Relaxed structures from a DFT study of SiC adsorbed on Ru(10-15)

They can include metastable forms and reference structures, such as a clean host or a free molecule. Learned potentials proposed many of the starting structures, and made any amorphous part.

A slab (CRu80Si), relaxed in rev-vdW-DF2 with the first 40 atoms held:
82
Lattice="12.5651 0 0 -1.1695 10.7792 0 0 0 22.5" pbc="T T F"
Ru 6.883 0.747 6
Ru 6.591 3.442 6
Ru 6.299 6.136 6
Ru 6.006 8.831 6
Ru 0.308 0.034 6.134
Ru 0.016 2.728 6.134
Ru -0.276 5.423 6.134
Ru -0.569 8.118 6.134
Ru 4.544 1.856 6.804
Ru 4.252 4.551 6.804
Ru 3.96 7.246 6.804
Ru 3.667 9.941 6.804
Ru 10.535 1.143 6.937
Ru 10.242 3.838 6.937
Ru 9.95 6.533 6.937
Ru 9.657 9.227 6.937
Ru 2.498 0.271 7.607
Ru 2.205 2.966 7.607
Ru 1.913 5.661 7.607
Ru 1.621 8.355 7.607
Ru 8.196 2.252 7.741
Ru 7.903 4.947 7.741
Ru 7.611 7.642 7.741
Ru 7.318 10.337 7.741
Ru 0.159 1.381 8.411
Ru -0.134 4.075 8.411
Ru -0.426 6.77 8.411
Ru -0.718 9.465 8.411
Ru 6.149 0.667 8.544
Ru 5.857 3.362 8.544
Ru 5.564 6.057 8.544
Ru 5.272 8.752 8.544
Ru 10.385 2.49 9.214
Ru 10.092 5.185 9.214
Ru 9.8 7.88 9.214
Ru 9.508 10.574 9.214
Ru 3.81 1.777 9.348
Ru 3.518 4.471 9.348
Ru 3.225 7.166 9.348
Ru 2.933 9.861 9.348
Ru 8.33 0.897 10.002
Ru 8.044 3.599 10.014
Ru 7.745 6.301 10.001
Ru 7.474 8.99 10.013
Ru 1.771 0.191 10.113
Ru 1.472 2.882 10.117
Ru 1.179 5.585 10.115
Ru 0.893 8.275 10.113
Ru 5.999 2.01 10.796
Ru 5.702 4.713 10.797
Ru 5.418 7.413 10.801
Ru 5.125 10.092 10.804
Ru 11.971 1.3 10.941
Ru 11.388 6.688 10.94
Ru 11.666 3.993 10.972
Ru 11.087 9.383 10.953
Ru 3.929 0.424 11.649
Ru 3.632 3.122 11.638
Ru 3.051 8.512 11.646
Ru 9.655 2.356 11.703
Ru 9.352 5.158 11.702
Ru 3.34 5.813 11.65
Ru 9.048 7.791 11.737
Ru 8.754 10.498 11.735
Ru 1.608 1.513 12.329
Ru 1.304 4.231 12.315
Ru 1.022 6.947 12.327
Ru 0.698 9.618 12.324
Ru 7.534 0.799 12.478
Ru 6.946 6.227 12.475
Ru 6.682 8.906 12.479
Ru 7.227 3.513 12.552
Ru 11.327 8.046 13.098
Ru 11.034 10.738 13.099
Ru 5.295 1.924 13.237
Ru 11.924 2.66 13.19
Ru 5 4.648 13.237
Ru 11.632 5.349 13.191
Ru 4.727 7.334 13.233
Ru 4.438 10.02 13.238
Si 9.292 3.733 13.698
C 11.007 3.921 14.359

A slab (CRu80Si), relaxed in rev-vdW-DF2 with the first 40 atoms held:
82
Lattice="12.5651 0 0 -1.1695 10.7792 0 0 0 22.5" pbc="T T F"
Ru 6.883 0.747 6
Ru 6.591 3.442 6
Ru 6.299 6.136 6
Ru 6.006 8.831 6
Ru 0.308 0.034 6.134
Ru 0.016 2.728 6.134
Ru -0.276 5.423 6.134
Ru -0.569 8.118 6.134
Ru 4.544 1.856 6.804
Ru 4.252 4.551 6.804
Ru 3.96 7.246 6.804
Ru 3.667 9.941 6.804
Ru 10.535 1.143 6.937
Ru 10.242 3.838 6.937
Ru 9.95 6.533 6.937
Ru 9.657 9.227 6.937
Ru 2.498 0.271 7.607
Ru 2.205 2.966 7.607
Ru 1.913 5.661 7.607
Ru 1.621 8.355 7.607
Ru 8.196 2.252 7.741
Ru 7.903 4.947 7.741
Ru 7.611 7.642 7.741
Ru 7.318 10.337 7.741
Ru 0.159 1.381 8.411
Ru -0.134 4.075 8.411
Ru -0.426 6.77 8.411
Ru -0.718 9.465 8.411
Ru 6.149 0.667 8.544
Ru 5.857 3.362 8.544
Ru 5.564 6.057 8.544
Ru 5.272 8.752 8.544
Ru 10.385 2.49 9.214
Ru 10.092 5.185 9.214
Ru 9.8 7.88 9.214
Ru 9.508 10.574 9.214
Ru 3.81 1.777 9.348
Ru 3.518 4.471 9.348
Ru 3.225 7.166 9.348
Ru 2.933 9.861 9.348
Ru 8.327 0.906 10.004
Ru 8.04 3.603 10.005
Ru 7.757 6.293 10.008
Ru 7.45 8.968 10.008
Ru 1.77 0.191 10.12
Ru 1.476 2.888 10.118
Ru 1.186 5.58 10.113
Ru 0.896 8.271 10.11
Ru 5.985 2.026 10.776
Ru 5.711 4.714 10.8
Ru 5.4 7.396 10.777
Ru 5.143 10.107 10.815
Ru 11.681 3.981 10.949
Ru 11.387 6.688 10.934
Ru 11.095 9.396 10.948
Ru 11.974 1.294 10.958
Ru 3.931 0.437 11.637
Ru 3.061 8.507 11.639
Ru 9.635 2.457 11.728
Ru 3.63 3.119 11.654
Ru 9.338 5.099 11.727
Ru 3.345 5.829 11.656
Ru 9.063 7.761 11.738
Ru 8.799 10.433 11.72
Ru 1.583 1.539 12.34
Ru 1.301 4.235 12.327
Ru 0.988 6.92 12.32
Ru 0.733 9.606 12.323
Ru 7.241 3.524 12.472
Ru 6.969 6.242 12.464
Ru 7.545 0.882 12.603
Ru 6.723 8.923 12.598
Ru 11.903 2.653 13.136
Ru 11.598 5.364 13.092
Ru 11.321 8.033 13.089
Ru 11.072 10.729 13.122
Ru 5.307 1.944 13.231
Ru 5.019 4.65 13.229
Ru 4.741 7.352 13.232
Ru 4.375 10.022 13.242
C 7.633 10.405 13.525
Si 10.067 1.043 13.754

A slab (CRu80Si), relaxed in rev-vdW-DF2 with the first 40 atoms held:
82
Lattice="12.5651 0 0 -1.1695 10.7792 0 0 0 22.5" pbc="T T F"
Ru 6.883 0.747 6
Ru 6.591 3.442 6
Ru 6.299 6.136 6
Ru 6.006 8.831 6
Ru 0.308 0.034 6.134
Ru 0.016 2.728 6.134
Ru -0.276 5.423 6.134
Ru -0.569 8.118 6.134
Ru 4.544 1.856 6.804
Ru 4.252 4.551 6.804
Ru 3.96 7.246 6.804
Ru 3.667 9.941 6.804
Ru 10.535 1.143 6.937
Ru 10.242 3.838 6.937
Ru 9.95 6.533 6.937
Ru 9.657 9.227 6.937
Ru 2.498 0.271 7.607
Ru 2.205 2.966 7.607
Ru 1.913 5.661 7.607
Ru 1.621 8.355 7.607
Ru 8.196 2.252 7.741
Ru 7.903 4.947 7.741
Ru 7.611 7.642 7.741
Ru 7.318 10.337 7.741
Ru 0.159 1.381 8.411
Ru -0.134 4.075 8.411
Ru -0.426 6.77 8.411
Ru -0.718 9.465 8.411
Ru 6.149 0.667 8.544
Ru 5.857 3.362 8.544
Ru 5.564 6.057 8.544
Ru 5.272 8.752 8.544
Ru 10.385 2.49 9.214
Ru 10.092 5.185 9.214
Ru 9.8 7.88 9.214
Ru 9.508 10.574 9.214
Ru 3.81 1.777 9.348
Ru 3.518 4.471 9.348
Ru 3.225 7.166 9.348
Ru 2.933 9.861 9.348
Ru 8.355 0.906 9.995
Ru 8.059 3.603 10.001
Ru 7.765 6.294 10.011
Ru 7.47 8.992 10.01
Ru 1.77 0.194 10.125
Ru 1.482 2.89 10.123
Ru 1.175 5.587 10.13
Ru 0.876 8.278 10.119
Ru 6.003 2.016 10.793
Ru 5.694 4.718 10.808
Ru 5.421 7.406 10.818
Ru 5.112 10.104 10.817
Ru 11.964 1.301 10.93
Ru 11.671 3.998 10.935
Ru 11.367 6.689 10.915
Ru 11.081 9.375 10.92
Ru 3.104 8.538 11.571
Ru 3.928 0.429 11.652
Ru 9.628 2.407 11.741
Ru 3.637 3.131 11.658
Ru 9.337 5.095 11.746
Ru 3.358 5.793 11.666
Ru 8.745 10.499 11.746
Ru 9.031 7.796 11.758
Ru 1.57 1.546 12.329
Ru 1.262 4.189 12.338
Ru 0.657 9.668 12.393
Ru 7.588 0.847 12.46
Ru 7.258 3.524 12.465
Ru 6.978 6.212 12.478
Ru 0.994 6.918 12.45
Ru 6.696 8.927 12.478
Ru 11.882 2.658 13.081
Ru 11.585 5.34 13.076
Ru 11.248 8.03 13.076
Ru 10.99 10.743 13.072
Ru 5.338 1.939 13.226
C 2.831 7.03 13.234
Ru 5.08 4.589 13.264
Ru 4.787 7.339 13.337
Ru 4.475 10.067 13.305
Si 2.408 8.873 13.892

A slab (CRu80Si), relaxed in rev-vdW-DF2 with the first 40 atoms held:
82
Lattice="12.5651 0 0 -1.1695 10.7792 0 0 0 22.5" pbc="T T F"
Ru 6.883 0.747 6
Ru 6.591 3.442 6
Ru 6.299 6.136 6
Ru 6.006 8.831 6
Ru 0.308 0.034 6.134
Ru 0.016 2.728 6.134
Ru -0.276 5.423 6.134
Ru -0.569 8.118 6.134
Ru 4.544 1.856 6.804
Ru 4.252 4.551 6.804
Ru 3.96 7.246 6.804
Ru 3.667 9.941 6.804
Ru 10.535 1.143 6.937
Ru 10.242 3.838 6.937
Ru 9.95 6.533 6.937
Ru 9.657 9.227 6.937
Ru 2.498 0.271 7.607
Ru 2.205 2.966 7.607
Ru 1.913 5.661 7.607
Ru 1.621 8.355 7.607
Ru 8.196 2.252 7.741
Ru 7.903 4.947 7.741
Ru 7.611 7.642 7.741
Ru 7.318 10.337 7.741
Ru 0.159 1.381 8.411
Ru -0.134 4.075 8.411
Ru -0.426 6.77 8.411
Ru -0.718 9.465 8.411
Ru 6.149 0.667 8.544
Ru 5.857 3.362 8.544
Ru 5.564 6.057 8.544
Ru 5.272 8.752 8.544
Ru 10.385 2.49 9.214
Ru 10.092 5.185 9.214
Ru 9.8 7.88 9.214
Ru 9.508 10.574 9.214
Ru 3.81 1.777 9.348
Ru 3.518 4.471 9.348
Ru 3.225 7.166 9.348
Ru 2.933 9.861 9.348
Ru 8.325 0.903 9.992
Ru 8.062 3.595 10.027
Ru 7.77 6.296 10.013
Ru 7.475 8.998 10.027
Ru 1.771 0.191 10.114
Ru 1.477 2.888 10.113
Ru 1.184 5.588 10.103
Ru 0.893 8.27 10.104
Ru 5.995 2.021 10.79
Ru 5.705 4.718 10.793
Ru 5.417 7.396 10.793
Ru 5.118 10.092 10.791
Ru 11.386 6.688 10.943
Ru 11.985 1.3 10.967
Ru 11.685 3.985 10.951
Ru 11.098 9.394 10.951
Ru 3.93 0.425 11.627
Ru 3.637 3.129 11.632
Ru 3.347 5.82 11.635
Ru 3.048 8.498 11.636
Ru 9.337 5.099 11.748
Ru 9.045 7.802 11.747
Ru 9.646 2.453 11.777
Ru 8.778 10.451 11.778
Ru 1.623 1.541 12.329
Ru 1.35 4.273 12.312
Ru 0.993 6.923 12.318
Ru 0.776 9.588 12.312
Ru 7.222 3.548 12.476
Ru 6.969 6.209 12.472
Ru 6.644 8.866 12.476
Ru 7.407 0.805 12.572
Ru 12.023 2.696 13.118
Ru 11.613 5.361 13.094
Ru 11.324 8.033 13.093
Ru 11.154 10.725 13.117
C 9.195 0.998 13.182
Ru 5.266 1.958 13.239
Ru 5.013 4.643 13.232
Ru 4.725 7.321 13.232
Ru 4.394 9.997 13.242
Si 10.65 1.153 14.27

A slab (CRu80Si), relaxed in rev-vdW-DF2 with the first 40 atoms held:
82
Lattice="12.5651 0 0 -1.1695 10.7792 0 0 0 22.5" pbc="T T F"
Ru 6.883 0.747 6
Ru 6.591 3.442 6
Ru 6.299 6.136 6
Ru 6.006 8.831 6
Ru 0.308 0.034 6.134
Ru 0.016 2.728 6.134
Ru -0.276 5.423 6.134
Ru -0.569 8.118 6.134
Ru 4.544 1.856 6.804
Ru 4.252 4.551 6.804
Ru 3.96 7.246 6.804
Ru 3.667 9.941 6.804
Ru 10.535 1.143 6.937
Ru 10.242 3.838 6.937
Ru 9.95 6.533 6.937
Ru 9.657 9.227 6.937
Ru 2.498 0.271 7.607
Ru 2.205 2.966 7.607
Ru 1.913 5.661 7.607
Ru 1.621 8.355 7.607
Ru 8.196 2.252 7.741
Ru 7.903 4.947 7.741
Ru 7.611 7.642 7.741
Ru 7.318 10.337 7.741
Ru 0.159 1.381 8.411
Ru -0.134 4.075 8.411
Ru -0.426 6.77 8.411
Ru -0.718 9.465 8.411
Ru 6.149 0.667 8.544
Ru 5.857 3.362 8.544
Ru 5.564 6.057 8.544
Ru 5.272 8.752 8.544
Ru 10.385 2.49 9.214
Ru 10.092 5.185 9.214
Ru 9.8 7.88 9.214
Ru 9.508 10.574 9.214
Ru 3.81 1.777 9.348
Ru 3.518 4.471 9.348
Ru 3.225 7.166 9.348
Ru 2.933 9.861 9.348
Ru 8.346 0.905 10.008
Ru 8.06 3.599 10.008
Ru 7.758 6.294 10.019
Ru 7.473 8.993 10.006
Ru 1.769 0.192 10.119
Ru 1.472 2.883 10.118
Ru 1.172 5.581 10.124
Ru 0.886 8.278 10.118
Ru 6.005 2.022 10.796
Ru 5.704 4.703 10.819
Ru 5.409 7.41 10.819
Ru 5.127 10.094 10.796
Ru 11.965 1.3 10.932
Ru 11.675 3.994 10.925
Ru 11.381 6.686 10.926
Ru 11.09 9.386 10.929
Ru 3.39 5.821 11.536
Ru 3.928 0.426 11.649
Ru 3.626 3.114 11.644
Ru 3.04 8.515 11.644
Ru 8.75 10.49 11.744
Ru 9.625 2.403 11.75
Ru 9.316 5.104 11.775
Ru 9.029 7.798 11.754
Ru 1.573 1.522 12.329
Ru 0.691 9.628 12.329
Ru 1.281 4.191 12.384
Ru 0.98 6.96 12.385
Ru 7.553 0.821 12.47
Ru 7.28 3.51 12.478
Ru 7.02 6.213 12.469
Ru 6.691 8.914 12.476
Ru 11.873 2.646 13.075
Ru 11.505 5.337 13.078
Ru 11.28 8.048 13.073
Ru 11.007 10.739 13.076
Ru 5.324 1.934 13.23
Ru 4.447 10.032 13.231
Ru 4.987 4.544 13.317
Ru 4.673 7.409 13.317
Si 2.519 5.725 13.826
C 4.318 5.921 14.471
